Relaxed point defects in Sn3GeO5 (P21)

Each is one defect in a periodic cell, named by the atoms that it adds and removes. Nearby atoms may have rearranged, and its site needn't be the most stable one. Unless it was free, the lattice is the bulk crystal's, which may come from another functional.

Pd in place of one Ge atom (Ge7O40PdSn24), loosely relaxed in r2SCAN:
72
Lattice="0.6618 0 -10.975 0.3309 -10.0368 -5.4875 -10.4516 0 -5.4737" pbc="T T T"
O -7.907 -9.001 -20.279
Sn -9.508 -7.784 -19.174
O -5.55 -9.389 -18.359
O -8.5 -8.717 -17.487
O -2.82 -9.232 -17.387
O -8.729 -3.464 -17.353
Sn -4.603 -10.032 -16.561
Sn -7.295 -7.494 -16.203
Sn -9.54 -0.221 -16.056
Sn -1.713 -7.663 -16.001
O -5.392 -8.326 -15.715
O -5.924 -4.22 -15.498
O -0.017 -8.722 -15.418
O -8.111 -9.041 -14.885
O -2.842 -9.018 -14.729
O -8.538 -4.371 -14.569
O -3.219 -4.177 -14.564
Ge -6.89 -4.891 -14.149
O -1.523 -6.545 -13.972
Ge -1.622 -4.811 -14.02
O -6.787 -6.622 -13.948
O -9.335 -1.328 -13.941
Sn -4.761 -7.592 -13.823
Sn -4.272 -2.455 -13.828
Sn -9.853 -3.183 -13.597
Ge -7.46 -9.761 -13.398
Ge -2.083 -9.696 -13.281
Pd -7.536 -0.463 -13.314
O -5.768 -9.32 -12.993
O -0.506 -9.114 -12.73
O -6.28 -4.039 -12.703
O -1.072 -4.064 -12.47
O -8.399 -9.195 -11.998
O -3.136 -9.108 -11.937
O -3.807 -3.227 -11.895
O -9.055 -3.549 -11.757
Sn -7.232 -2.515 -11.608
Sn -1.938 -2.365 -11.411
Sn 0.611 -5.083 -11.227
Sn -4.729 -4.9 -11.084
Sn -4.813 -10.009 -10.984
Sn 0.66 -9.91 -10.946
Sn -7.68 -7.589 -10.665
Sn -2.243 -7.518 -10.626
Sn -9.999 -5.189 -10.603
O -5.769 -8.336 -10.213
O -6.37 -3.735 -10.081
O -0.413 -8.336 -10.038
O -0.622 -3.987 -9.63
O -3.244 -8.976 -9.29
O -3.496 -4.06 -9.128
O -8.926 -4.105 -9.046
O -7.011 -6.298 -8.742
Ge -7.233 -4.556 -8.682
Ge -1.948 -4.687 -8.554
O -1.812 -6.422 -8.448
Sn -5.293 -7.668 -8.221
Sn -9.964 -2.379 -8.151
Sn 0.128 -7.551 -8.147
Sn -4.49 -2.389 -8.125
O -7.984 -1.502 -7.977
Ge -2.515 -9.704 -7.839
O -2.491 -1.438 -7.786
O -0.889 -9.202 -7.407
O -6.524 -3.897 -7.201
O -1.154 -3.821 -7.155
O -3.896 -3.402 -6.334
Sn -7.553 -2.577 -5.819
Sn -2.159 -2.424 -5.645
Sn -4.86 -5.076 -5.514
O -1.216 -4.12 -4.333
O -2.987 -1.461 -2.426

Pd in place of one Ge atom (Ge7O40PdSn24, charge +2), loosely relaxed in r2SCAN:
72
Lattice="0.6618 0 -10.975 0.3309 -10.0368 -5.4875 -10.4516 0 -5.4737" pbc="T T T"
O -8.007 -8.973 -20.13
Sn -9.608 -7.599 -19.235
O -5.989 -9.076 -17.852
O -2.92 -9.212 -17.498
O -8.719 -3.429 -17.392
O -8.644 -8.117 -17.208
Sn -9.743 -9.817 -16.484
Sn -6.957 -8.045 -16.196
Sn -1.718 -7.627 -16.095
Sn -9.625 -0.218 -16.026
O -5.063 -8.26 -15.593
O -5.931 -4.197 -15.615
O -0.068 -8.682 -15.41
O -7.824 -9.364 -14.94
O -2.823 -9.003 -14.711
O -7.022 -6.668 -14.68
O -8.612 -4.319 -14.68
O -3.236 -4.15 -14.603
Ge -6.973 -4.941 -14.379
O -1.632 -6.537 -14.021
Ge -1.645 -4.791 -14.05
O -9.322 -1.347 -14.018
Sn -4.302 -2.487 -13.828
Sn -4.496 -7.678 -13.625
Sn -9.919 -3.176 -13.643
Ge -7.355 -9.843 -13.293
Ge -1.996 -9.697 -13.287
Pd -7.716 -0.371 -13.167
O -5.691 -9.349 -12.882
O -6.394 -4.311 -12.81
O -0.469 -8.988 -12.719
O -1.08 -4.052 -12.502
O -8.38 -9.213 -11.985
O -3.147 -9.042 -12.037
O -3.844 -3.297 -11.912
O -9.1 -3.548 -11.818
Sn -7.229 -2.658 -11.753
Sn -1.977 -2.396 -11.429
Sn 0.59 -5.026 -11.233
Sn -4.714 -4.975 -11.073
Sn -4.736 -0.048 -10.886
Sn -7.677 -7.67 -10.563
Sn -2.157 -7.502 -10.607
Sn -9.99 -5.179 -10.629
O -6.355 -3.76 -10.175
O -5.834 -8.487 -9.991
O -0.432 -8.449 -9.924
O -0.711 -3.963 -9.668
O -3.198 -8.994 -9.359
O -8.893 -4.066 -9.099
O -3.561 -4.123 -9.089
O -7 -6.248 -8.684
Ge -7.203 -4.496 -8.715
Ge -1.983 -4.712 -8.56
O -1.804 -6.449 -8.468
Sn -9.935 -2.37 -8.184
Sn -5.364 -7.601 -8.105
Sn 0.106 -7.57 -8.082
Sn -4.479 -2.386 -8.126
Ge -2.526 -9.725 -7.881
O -7.935 -1.568 -7.88
O -2.361 -1.426 -7.806
O -0.969 -9.169 -7.295
O -6.437 -3.81 -7.273
O -1.171 -3.866 -7.165
O -3.873 -3.302 -6.317
Sn -7.551 -2.513 -5.838
Sn -2.092 -2.402 -5.656
Sn -4.827 -5.004 -5.571
Sn -5.033 -0.001 -5.359
O -1.217 -4.135 -4.355
O -3.026 -1.478 -2.458

Pd in place of one Ge atom (Ge7O40PdSn24, charge +4), loosely relaxed in r2SCAN:
72
Lattice="0.6618 0 -10.975 0.3309 -10.0368 -5.4875 -10.4516 0 -5.4737" pbc="T T T"
O -8.585 -3.186 -17.308
O -3.031 -9.68 -16.887
Sn -9.665 -4.935 -16.522
Sn 0.955 -9.875 -16.284
Sn -7.132 -7.602 -16.289
Sn -1.993 -7.808 -15.82
O -6.054 -3.843 -15.767
O -5.463 -8.491 -15.363
O -8.274 -8.961 -15.068
O -0.296 -8.815 -15.058
Pd -7.671 -0.536 -14.962
O -6.692 -6.231 -14.614
O -8.833 -4.399 -14.557
O -3.094 -4.344 -14.515
Ge -7.032 -4.439 -14.356
O -3.161 -9.074 -14.314
Ge -1.417 -4.782 -14.088
O -1.151 -6.508 -13.872
O -7.478 -2.329 -13.882
Sn -4.027 -2.397 -13.77
Sn -9.687 -2.518 -13.747
Sn -5.113 -7.345 -13.599
Ge -7.836 -9.712 -13.523
Sn 0.465 -7.801 -13.388
Ge -2.42 -9.828 -12.891
O -6.19 -4.241 -12.765
O -9.393 -9.516 -12.684
O -6.392 -9.016 -12.732
O -0.735 -3.868 -12.698
O -0.935 -9.077 -12.296
Sn -7.033 -2.603 -11.856
O -8.99 -3.09 -11.735
O -3.504 -2.974 -11.704
O -3.529 -9.73 -11.478
Sn -1.532 -2.353 -11.43
O -6.229 -0.869 -11.447
Sn -4.432 -4.767 -11.052
Sn -5.481 -9.994 -10.975
Sn -9.911 -4.903 -11.015
Sn -7.381 -7.082 -10.857
O -5.64 -8.08 -10.284
Sn -2.563 -7.663 -10.237
O -6.172 -3.56 -10.189
O -8.527 -8.682 -10.114
O -0.949 -4.006 -10.053
Sn -4.857 -0.222 -10.134
O -0.879 -8.772 -9.465
O -8.873 -4.076 -9.096
O -6.869 -6.116 -8.994
O -3.558 -4.093 -8.979
Ge -7.14 -4.403 -8.884
O -3.563 -8.629 -8.583
Ge -1.866 -4.608 -8.623
O -1.82 -6.357 -8.55
Sn -9.949 -2.453 -8.263
Sn -4.488 -2.479 -8.165
Sn -5.693 -8.37 -8.143
Sn 0.017 -7.548 -7.968
O -7.931 -1.445 -8.018
O -2.593 -1.518 -7.802
O -6.32 -3.596 -7.483
Ge -2.685 -9.64 -7.43
O -1.123 -3.894 -7.167
O -1.305 -8.789 -6.675
O -4.018 -3.154 -6.244
Sn -7.409 -2.328 -6.075
Sn -2.059 -2.494 -5.782
Sn -4.888 -4.916 -5.472
Sn -0.071 -0.033 -5.107
O -1.149 -4.135 -4.504
O -6.134 -0.288 -3.48
O -2.798 -1.292 -2.412

Pd in place of one Ge atom (Ge7O40PdSn24, charge -4), loosely relaxed in r2SCAN:
72
Lattice="0.6618 0 -10.975 0.3309 -10.0368 -5.4875 -10.4516 0 -5.4737" pbc="T T T"
Sn -9.492 -7.753 -19.278
O -5.566 -8.784 -17.966
O -8.371 -8.94 -17.665
O -2.783 -9.026 -17.598
O -8.708 -3.314 -17.033
Sn -6.961 -7.664 -16.637
Sn -9.723 -9.964 -16.469
Sn -4.402 -9.922 -16.513
Sn -9.713 -5.073 -16.401
Sn -1.861 -7.444 -15.964
O -0.051 -8.381 -15.695
O -6.083 -4.028 -15.454
O -5.326 -8.4 -15.448
O -8.065 -9.014 -15.018
O -2.696 -9.131 -14.906
O -8.864 -4.598 -14.354
O -3.253 -4.138 -14.401
O -7.605 -2.409 -14.251
O -1.553 -6.497 -13.961
O -6.73 -6.33 -13.97
Ge -1.621 -4.747 -13.979
Ge -7.085 -4.584 -14.019
Sn -4.951 -7.391 -13.681
Sn -9.68 -2.584 -13.668
Sn -4.234 -2.46 -13.575
Ge -7.487 -9.738 -13.502
Ge -2.076 -9.813 -13.393
O -2.286 -1.483 -13.324
Pd -7.863 -0.613 -13.165
O -0.412 -9.338 -12.981
O -5.916 -9.17 -12.835
O -6.303 -3.951 -12.514
O -0.94 -4.015 -12.499
O -8.57 -9.078 -12.225
O -3.069 -9.13 -12.057
O -9.148 -3.389 -11.705
O -3.73 -3.314 -11.688
Sn -7.326 -2.377 -11.257
Sn -1.821 -2.538 -11.193
Sn -4.814 -4.991 -11.049
Sn -10 -9.954 -10.888
Sn -7.541 -7.548 -10.734
Sn -2.212 -7.522 -10.666
O -0.324 -8.307 -10.216
O -5.749 -8.508 -10.054
O -1.017 -4.233 -9.893
O -6.33 -4.053 -9.902
O -8.723 -8.817 -9.577
O -3.058 -9.12 -9.431
O -3.639 -4.262 -8.928
O -8.953 -4.214 -8.871
O -7.173 -6.52 -8.594
Ge -7.285 -4.755 -8.559
O -1.786 -6.579 -8.493
Ge -1.996 -4.82 -8.509
Sn 0.254 -7.553 -8.298
Sn -5.195 -7.493 -8.234
Sn -4.712 -2.569 -8.113
O -7.962 -1.46 -8.079
Sn -9.869 -2.468 -7.997
Ge -2.424 -9.75 -7.889
O -2.639 -1.542 -7.864
O -0.756 -9.28 -7.529
O -6.467 -4.067 -7.154
O -1.379 -4.138 -6.982
O -4.111 -3.352 -6.214
Sn -2.227 -2.528 -5.777
Sn -5.227 -5.018 -5.599
Sn -5.027 -0.013 -5.476
Sn 0.322 -5.031 -5.417
Sn -7.673 -2.26 -5.294
O -1.251 -4.1 -4.336

Pd in place of one Ge atom (Ge7O40PdSn24, charge -3, atomic moments summing to 0.9 μB), loosely relaxed in r2SCAN:
72
Lattice="0.6618 0 -10.975 0.3309 -10.0368 -5.4875 -10.4516 0 -5.4737" pbc="T T T"
Sn -9.42 -10.016 -21.867
O -8.066 -9.019 -20.434
Sn -9.525 -7.767 -19.263
O -5.547 -8.741 -17.942
O -2.773 -9.028 -17.582
O -8.359 -8.919 -17.61
O -8.709 -3.308 -17.053
Sn -6.949 -7.631 -16.599
Sn -4.395 -9.902 -16.496
Sn -9.751 -5.062 -16.478
Sn -9.721 -9.936 -16.405
Sn -7.014 -2.272 -16.267
Sn -1.845 -7.437 -15.975
O -0.015 -8.364 -15.71
O -6.113 -4.056 -15.467
O -5.33 -8.398 -15.416
O -8.099 -8.99 -14.97
O -2.682 -9.111 -14.901
O -8.866 -4.591 -14.387
O -3.239 -4.152 -14.427
O -7.631 -2.335 -14.241
Ge -7.096 -4.667 -14.057
O -1.514 -6.499 -13.965
O -6.772 -6.403 -13.971
Ge -1.609 -4.749 -13.988
Sn -9.707 -2.646 -13.715
Sn -4.965 -7.415 -13.639
Sn -4.221 -2.48 -13.618
Ge -7.496 -9.764 -13.487
Ge -2.073 -9.787 -13.38
O -2.3 -1.488 -13.329
Pd -7.866 -0.507 -13.185
O -0.407 -9.315 -12.965
O -5.932 -9.186 -12.808
O -6.322 -4.018 -12.561
O -0.948 -4.012 -12.497
O -8.577 -9.192 -12.166
O -3.07 -9.107 -12.046
O -9.119 -3.407 -11.726
O -3.747 -3.35 -11.723
Sn -7.279 -2.49 -11.397
Sn -1.858 -2.531 -11.196
Sn -4.789 -4.991 -10.99
Sn -10.122 -5.042 -10.876
Sn -7.589 -7.666 -10.652
Sn -2.218 -7.508 -10.641
O -0.323 -8.272 -10.195
O -5.757 -8.533 -10.019
O -6.406 -3.928 -9.972
O -0.991 -4.199 -9.884
O -3.061 -9.109 -9.421
O -8.974 -4.202 -8.888
O -3.631 -4.227 -8.95
O -7.12 -6.459 -8.625
Ge -7.293 -4.699 -8.585
O -1.776 -6.552 -8.484
Ge -1.987 -4.796 -8.512
Sn 0.257 -7.548 -8.262
Sn -5.168 -7.473 -8.224
O -7.943 -1.483 -8.179
Sn -4.677 -2.511 -8.096
Sn -9.872 -2.445 -8.013
Ge -2.43 -9.753 -7.884
O -2.625 -1.517 -7.85
O -0.76 -9.291 -7.522
O -6.443 -4.032 -7.192
O -1.337 -4.083 -7.011
O -4.086 -3.348 -6.224
Sn -2.21 -2.512 -5.755
Sn -5.218 -5.011 -5.634
Sn -5.018 -0.018 -5.465
O -1.242 -4.089 -4.34

Pd in place of one Ge atom (Ge7O40PdSn24, charge -1, atomic moments summing to 0.9 μB), loosely relaxed in r2SCAN:
72
Lattice="0.6618 0 -10.975 0.3309 -10.0368 -5.4875 -10.4516 0 -5.4737" pbc="T T T"
O -7.956 -8.905 -20.371
Sn -9.456 -7.79 -19.191
O -5.401 -9.364 -18.402
O -8.446 -8.771 -17.516
O -2.757 -9.147 -17.397
O -8.747 -3.457 -17.331
Sn -4.542 -10.005 -16.602
Sn -9.769 -9.937 -16.452
Sn -7.299 -7.503 -16.219
Sn -9.522 -0.187 -16.059
Sn -1.7 -7.605 -15.987
O -5.392 -8.321 -15.741
O -0.05 -8.717 -15.421
O -5.938 -4.185 -15.435
O -8.099 -9.052 -14.895
O -2.838 -8.98 -14.733
O -3.248 -4.133 -14.563
O -8.56 -4.397 -14.547
Ge -6.909 -4.879 -14.093
O -1.57 -6.507 -13.961
Ge -1.656 -4.776 -14.019
O -9.314 -1.345 -13.952
O -6.778 -6.614 -13.946
Sn -4.75 -7.592 -13.844
Sn -4.348 -2.442 -13.78
Sn -9.868 -3.181 -13.597
Ge -7.437 -9.76 -13.406
Ge -2.074 -9.699 -13.306
Pd -7.432 -0.508 -13.339
O -5.737 -9.336 -13.017
O -0.487 -9.148 -12.752
O -6.318 -4.013 -12.649
O -1.086 -4.032 -12.474
O -8.37 -9.152 -12.027
O -3.119 -9.106 -11.955
O -3.83 -3.242 -11.875
O -9.111 -3.571 -11.751
Sn -7.301 -2.477 -11.458
Sn -1.976 -2.35 -11.399
Sn 0.582 -5.086 -11.235
Sn -4.767 -4.938 -11.094
Sn -4.781 -10.002 -10.964
Sn -7.651 -7.534 -10.709
Sn -2.205 -7.516 -10.656
Sn -10.022 -5.192 -10.599
O -5.755 -8.336 -10.225
O -0.366 -8.332 -10.082
O -6.327 -3.893 -9.989
O -0.637 -3.99 -9.638
O -3.202 -8.986 -9.325
O -3.502 -4.091 -9.132
O -8.923 -4.132 -9.022
O -7.125 -6.401 -8.608
Ge -1.951 -4.707 -8.564
Ge -7.248 -4.647 -8.617
O -1.781 -6.44 -8.469
Sn -5.255 -7.619 -8.25
Sn 0.169 -7.561 -8.181
Sn -4.512 -2.417 -8.165
Sn -9.954 -2.387 -8.147
O -7.981 -1.503 -7.952
Ge -2.491 -9.685 -7.849
O -2.519 -1.44 -7.825
O -0.843 -9.22 -7.462
O -1.187 -3.829 -7.163
O -6.566 -3.948 -7.134
O -3.929 -3.405 -6.347
Sn -7.573 -2.572 -5.786
Sn -2.188 -2.434 -5.667
Sn -4.912 -5.059 -5.501
O -1.242 -4.098 -4.336
O -3.025 -1.437 -2.401

Pd in place of one Ge atom (Ge7O40PdSn24, charge +1, atomic moments summing to 0.9 μB), loosely relaxed in r2SCAN:
72
Lattice="0.6618 0 -10.975 0.3309 -10.0368 -5.4875 -10.4516 0 -5.4737" pbc="T T T"
O -8.047 -8.899 -20.279
Sn -9.556 -7.61 -19.291
O -5.898 -8.984 -17.862
O -2.914 -9.143 -17.532
O -8.731 -3.416 -17.385
O -8.607 -8.11 -17.258
Sn -9.674 -9.83 -16.539
Sn -6.916 -8.012 -16.244
Sn -1.724 -7.589 -16.075
Sn -9.622 -0.21 -15.995
O -5.047 -8.25 -15.563
O -5.932 -4.116 -15.556
O -0.137 -8.714 -15.402
O -7.762 -9.36 -14.993
O -2.827 -8.979 -14.7
O -7.021 -6.628 -14.733
O -8.617 -4.292 -14.663
O -3.259 -4.114 -14.595
Ge -6.982 -4.914 -14.354
O -1.692 -6.51 -14.022
Ge -1.671 -4.768 -14.049
O -9.461 -1.315 -13.973
Sn -4.342 -2.479 -13.777
Sn -4.465 -7.694 -13.607
Sn -9.945 -3.158 -13.63
O -2.38 -1.468 -13.392
Ge -7.319 -9.836 -13.34
Ge -1.976 -9.701 -13.302
Pd -7.697 -0.402 -13.132
O -5.65 -9.385 -12.896
O -6.397 -4.341 -12.772
O -0.453 -8.995 -12.721
O -1.083 -4.034 -12.505
O -8.359 -9.161 -12.076
O -3.126 -9.046 -12.043
O -3.852 -3.327 -11.886
O -9.122 -3.563 -11.807
Sn -7.237 -2.669 -11.668
Sn -1.996 -2.395 -11.404
Sn 0.582 -5.023 -11.235
Sn -4.734 -5.024 -11.066
Sn -4.743 -0.008 -10.945
Sn -7.62 -7.651 -10.663
Sn -2.088 -7.525 -10.627
Sn -9.996 -5.183 -10.62
O -6.352 -3.892 -10.102
O -5.831 -8.545 -9.984
O -0.359 -8.467 -9.938
O -0.718 -3.987 -9.673
O -3.137 -9.033 -9.398
O -3.563 -4.156 -9.076
O -8.904 -4.088 -9.075
Ge -1.982 -4.74 -8.563
Ge -7.23 -4.571 -8.65
O -1.776 -6.472 -8.474
O -7.129 -6.325 -8.531
Sn -9.934 -2.363 -8.184
Sn -4.492 -2.411 -8.153
Sn -5.356 -7.562 -8.134
Sn 0.151 -7.593 -8.086
Ge -2.509 -9.716 -7.88
O -7.929 -1.562 -7.89
O -2.392 -1.428 -7.813
O -0.94 -9.181 -7.314
O -1.2 -3.872 -7.165
O -6.474 -3.833 -7.22
O -3.896 -3.309 -6.323
Sn -7.58 -2.478 -5.824
Sn -2.119 -2.409 -5.665
Sn -4.885 -4.98 -5.561
Sn -5 -0.018 -5.349
O -1.231 -4.126 -4.353

Pd in place of one Ge atom (Ge7O40PdSn24, charge +3, atomic moments summing to 0.8 μB), loosely relaxed in r2SCAN:
72
Lattice="0.6618 0 -10.975 0.3309 -10.0368 -5.4875 -10.4516 0 -5.4737" pbc="T T T"
O -8.048 -8.963 -20.117
Sn -9.606 -7.611 -19.248
O -5.998 -9.138 -17.848
O -2.926 -9.133 -17.493
O -8.701 -3.396 -17.381
O -8.653 -8.143 -17.237
Sn -6.982 -8.075 -16.189
Sn -1.715 -7.586 -16.07
Sn -9.668 -0.229 -16.01
O -5.098 -8.316 -15.581
O -5.878 -4.21 -15.638
O -0.1 -8.684 -15.412
O -7.884 -9.336 -14.897
O -2.834 -8.962 -14.7
O -7.008 -6.658 -14.709
O -8.582 -4.304 -14.702
O -3.209 -4.16 -14.612
Ge -6.949 -4.934 -14.406
Ge -1.603 -4.766 -14.062
O -1.572 -6.512 -14.035
O -9.373 -1.36 -13.979
Sn -4.306 -2.5 -13.834
Sn -4.5 -7.678 -13.635
Sn -9.916 -3.205 -13.645
Ge -7.349 -9.822 -13.275
Ge -2.011 -9.685 -13.283
Pd -7.75 -0.413 -13.152
O -5.684 -9.333 -12.866
O -6.365 -4.309 -12.839
O -0.46 -9.005 -12.736
O -1.03 -4.006 -12.533
O -3.144 -9.016 -12.026
O -8.355 -9.2 -11.935
O -3.823 -3.328 -11.935
O -9.076 -3.624 -11.826
Sn -7.232 -2.69 -11.766
Sn -1.987 -2.387 -11.434
Sn 0.619 -5.012 -11.24
Sn -4.694 -4.99 -11.082
Sn 0.659 -9.803 -11.018
Sn -4.718 -0.058 -10.903
Sn -4.693 -10.027 -10.841
Sn -2.189 -7.468 -10.59
Sn -9.936 -5.191 -10.57
Sn -7.701 -7.691 -10.547
O -6.361 -3.773 -10.187
O -5.866 -8.476 -9.975
O -0.455 -8.417 -9.937
O -0.697 -3.993 -9.686
O -3.239 -8.956 -9.339
O -8.896 -4.075 -9.08
O -3.563 -4.128 -9.104
O -7.047 -6.275 -8.722
Ge -7.196 -4.509 -8.728
Ge -1.984 -4.708 -8.576
O -1.822 -6.443 -8.456
Sn -9.929 -2.341 -8.161
Sn -5.418 -7.626 -8.074
Sn 0.097 -7.563 -8.085
Sn -4.486 -2.401 -8.132
Ge -2.542 -9.692 -7.872
O -7.923 -1.548 -7.847
O -2.393 -1.412 -7.795
O -0.969 -9.162 -7.307
O -6.421 -3.839 -7.291
O -1.177 -3.863 -7.173
O -3.85 -3.339 -6.329
Sn -7.508 -2.528 -5.852
Sn -2.086 -2.411 -5.685
Sn -4.768 -5.029 -5.546
O -1.172 -4.121 -4.387
O -3.047 -1.444 -2.433

Sb in place of one Ge atom (Ge7O40SbSn24, charge +1), relaxed in r2SCAN:
72
Lattice="0.6618 0 -10.975 0.3309 -10.0368 -5.4875 -10.4516 0 -5.4737" pbc="T T T"
O -7.868 -8.959 -20.48
Sb -7.116 -9.818 -18.968
O -5.396 -9.218 -18.434
O -8.191 -9.159 -17.548
O -2.767 -9.094 -17.512
O -8.812 -3.328 -17.2
Sn -4.437 -5.023 -16.47
Sn -4.274 -10.028 -16.298
Sn -1.88 -7.48 -16.188
Sn -7.215 -7.51 -16.106
O -0.027 -8.34 -15.7
O -5.345 -8.364 -15.631
O -6.031 -4.093 -15.35
O -8.151 -9.071 -14.908
O -2.778 -9.044 -14.866
O -3.275 -4.237 -14.476
O -8.7 -4.311 -14.435
O -6.827 -6.547 -14.039
O -1.459 -6.525 -14.005
Ge -7.028 -4.778 -14.024
Ge -1.629 -4.757 -14.02
Sn 0.491 -7.509 -13.785
Sn -4.842 -7.532 -13.726
Sn -4.285 -2.526 -13.658
Sn -9.795 -2.644 -13.619
O -7.651 -1.65 -13.582
Ge -7.521 -9.784 -13.4
Ge -2.118 -9.787 -13.379
O -0.473 -9.251 -12.951
O -5.878 -9.258 -12.923
O -6.366 -4.095 -12.519
O -0.977 -4.03 -12.53
O -8.552 -9.079 -12.107
O -3.131 -9.113 -12.056
O -3.769 -3.366 -11.755
O -9.138 -3.372 -11.699
Sn -1.901 -2.508 -11.257
Sn -7.249 -2.567 -11.242
Sn -4.745 -5.02 -10.967
Sn 0.656 -5.014 -10.993
Sn -10.094 -5.035 -10.892
Sn -7.527 -7.468 -10.799
Sn -2.201 -7.515 -10.688
O -5.753 -8.433 -10.167
O -0.335 -8.358 -10.194
O -6.344 -4.068 -9.863
O -0.906 -4.077 -9.85
O -3.142 -9.027 -9.378
O -3.585 -4.225 -8.993
O -8.993 -4.254 -8.949
O -7.122 -6.533 -8.597
O -1.776 -6.523 -8.533
Ge -7.334 -4.773 -8.531
Ge -1.942 -4.759 -8.543
Sn -5.099 -7.478 -8.363
Sn 0.202 -7.515 -8.299
Sn -10 -2.514 -8.136
Sn -4.595 -2.519 -8.147
Ge -2.476 -9.769 -7.901
O -8.033 -1.512 -7.915
O -2.628 -1.512 -7.909
O -0.811 -9.254 -7.494
O -1.248 -4.016 -7.072
O -6.688 -4.055 -7.036
O -4.065 -3.381 -6.26
Sn -7.592 -2.499 -5.761
Sn -2.208 -2.529 -5.747
Sn 0.257 -9.994 -5.576
Sn -5.046 -0.024 -5.485
Sn 0.295 -0.005 -5.448
O -1.276 -4.116 -4.384
O -2.993 -1.496 -2.414

Sb in place of one Ge atom (Ge7O40SbSn24, charge -1), loosely relaxed in r2SCAN:
72
Lattice="0.6618 0 -10.975 0.3309 -10.0368 -5.4875 -10.4516 0 -5.4737" pbc="T T T"
O -7.942 -8.729 -20.368
Sb -7.075 -9.894 -18.988
O -5.526 -8.906 -18.243
O -8.257 -9.089 -17.61
O -2.793 -9.041 -17.534
O -8.788 -3.371 -17.125
Sn -9.75 -10.028 -16.436
Sn -4.378 -9.895 -16.386
Sn -7.221 -7.47 -16.134
Sn -1.874 -7.442 -16.093
O -0.029 -8.335 -15.682
O -5.326 -8.229 -15.58
O -6.091 -4.222 -15.474
O -8.098 -9.068 -14.904
O -2.749 -9.034 -14.882
O -8.958 -4.793 -14.47
O -3.272 -4.211 -14.495
O -6.856 -6.505 -14.096
Ge -7.145 -4.69 -14.057
O -1.474 -6.503 -14.006
Ge -1.628 -4.744 -14.04
Sn 0.642 -7.556 -13.779
O -7.566 -2.834 -13.845
Sn -4.957 -7.403 -13.666
Sn -9.682 -2.871 -13.738
Sn -4.279 -2.56 -13.621
Ge -7.512 -9.764 -13.372
Ge -2.102 -9.758 -13.392
O -2.4 -1.49 -13.376
O -5.885 -9.2 -12.884
O -0.451 -9.247 -12.945
O -0.97 -3.981 -12.572
O -6.239 -4.407 -12.472
O -8.53 -9.088 -12.053
O -3.1 -9.127 -12.039
O -9.125 -3.49 -11.725
O -3.741 -3.403 -11.734
Sn -7.175 -2.666 -11.601
Sn -1.888 -2.537 -11.23
Sn 0.603 -5.108 -11.061
Sn -4.709 -10.017 -10.932
Sn -4.756 -5.064 -10.942
Sn -10.076 -5.07 -10.809
Sn -2.156 -7.527 -10.696
Sn -7.545 -7.444 -10.737
O -0.284 -8.358 -10.163
O -5.779 -8.433 -10.079
O -1.033 -4.177 -9.936
O -6.316 -3.957 -9.913
O -3.097 -9.054 -9.401
O -8.981 -4.185 -8.926
O -3.634 -4.204 -8.92
O -7.102 -6.393 -8.603
Ge -7.291 -4.636 -8.568
O -1.79 -6.549 -8.531
Ge -1.994 -4.787 -8.542
Sn -5.144 -7.382 -8.297
Sn 0.182 -7.537 -8.233
Sn -9.965 -2.476 -8.054
Sn -4.612 -2.45 -8.147
Ge -2.497 -9.765 -7.882
O -8.016 -1.486 -7.882
O -2.599 -1.489 -7.935
O -0.822 -9.319 -7.456
O -1.287 -4.071 -7.075
O -6.613 -3.934 -7.084
O -4.075 -3.269 -6.237
Sn -2.152 -2.507 -5.813
Sn -5.092 -4.982 -5.596
Sn -7.587 -2.506 -5.61
Sn 0.298 -9.976 -5.494
O -1.263 -4.095 -4.391

Sb in place of one Ge atom (Ge7O40SbSn24, atomic moments summing to 0.8 μB), relaxed in r2SCAN:
72
Lattice="0.6618 0 -10.975 0.3309 -10.0368 -5.4875 -10.4516 0 -5.4737" pbc="T T T"
O -8.058 -8.789 -20.443
Sb -6.959 -9.891 -19.159
O -5.38 -9.033 -18.252
O -8.078 -9.228 -17.666
O -2.7 -9.096 -17.498
O -8.841 -3.298 -17.181
Sn -9.78 -5.019 -16.453
Sn -4.474 -4.973 -16.459
Sn -4.326 -9.998 -16.41
Sn -7.186 -7.592 -16.249
Sn -1.941 -7.449 -16.134
O -0.082 -8.296 -15.734
O -5.341 -8.366 -15.607
O -6.039 -4.028 -15.317
O -8.126 -9.089 -14.934
O -2.803 -9.037 -14.856
O -3.281 -4.199 -14.463
O -8.709 -4.324 -14.432
O -6.811 -6.528 -14.076
O -1.488 -6.518 -14.001
Ge -7.03 -4.771 -14.012
Ge -1.641 -4.755 -14.009
Sn 0.555 -7.542 -13.822
Sn -4.87 -7.512 -13.732
Sn -9.771 -2.632 -13.599
Sn -4.275 -2.505 -13.612
Ge -7.512 -9.765 -13.402
Ge -2.113 -9.798 -13.402
O -7.802 -1.744 -13.339
O -0.444 -9.289 -13.02
O -5.87 -9.247 -12.909
O -6.387 -4.104 -12.485
O -0.962 -4.021 -12.534
O -8.524 -9.056 -12.097
O -3.088 -9.161 -12.032
O -9.189 -3.42 -11.681
O -3.757 -3.377 -11.735
Sn -7.317 -2.535 -11.237
Sn -1.883 -2.53 -11.225
Sn -4.775 -5.026 -10.965
Sn -10.066 -0.013 -11.049
Sn -7.564 -7.435 -10.759
Sn -2.183 -7.538 -10.714
O -0.295 -8.381 -10.268
O -5.802 -8.44 -10.096
O -0.951 -4.143 -9.873
O -6.317 -4.074 -9.822
O -3.131 -9.037 -9.381
O -3.596 -4.249 -8.976
O -8.995 -4.241 -8.931
O -1.76 -6.571 -8.552
O -7.136 -6.504 -8.553
Ge -1.959 -4.81 -8.542
Ge -7.335 -4.744 -8.507
Sn 0.238 -7.546 -8.367
Sn -5.11 -7.424 -8.315
Sn -4.597 -2.514 -8.174
Sn -10.019 -2.506 -8.139
Ge -2.444 -9.767 -7.904
O -8.041 -1.493 -7.862
O -2.628 -1.525 -7.94
O -0.763 -9.28 -7.542
O -1.313 -4.108 -7.037
O -6.726 -4.013 -6.999
O -4.096 -3.338 -6.253
Sn -2.198 -2.542 -5.777
Sn -7.635 -2.456 -5.74
Sn 0.278 -9.94 -5.537
Sn -5.053 -0.007 -5.452
Sn 0.319 -5.065 -5.401
O -1.28 -4.107 -4.364
O -2.989 -1.494 -2.411
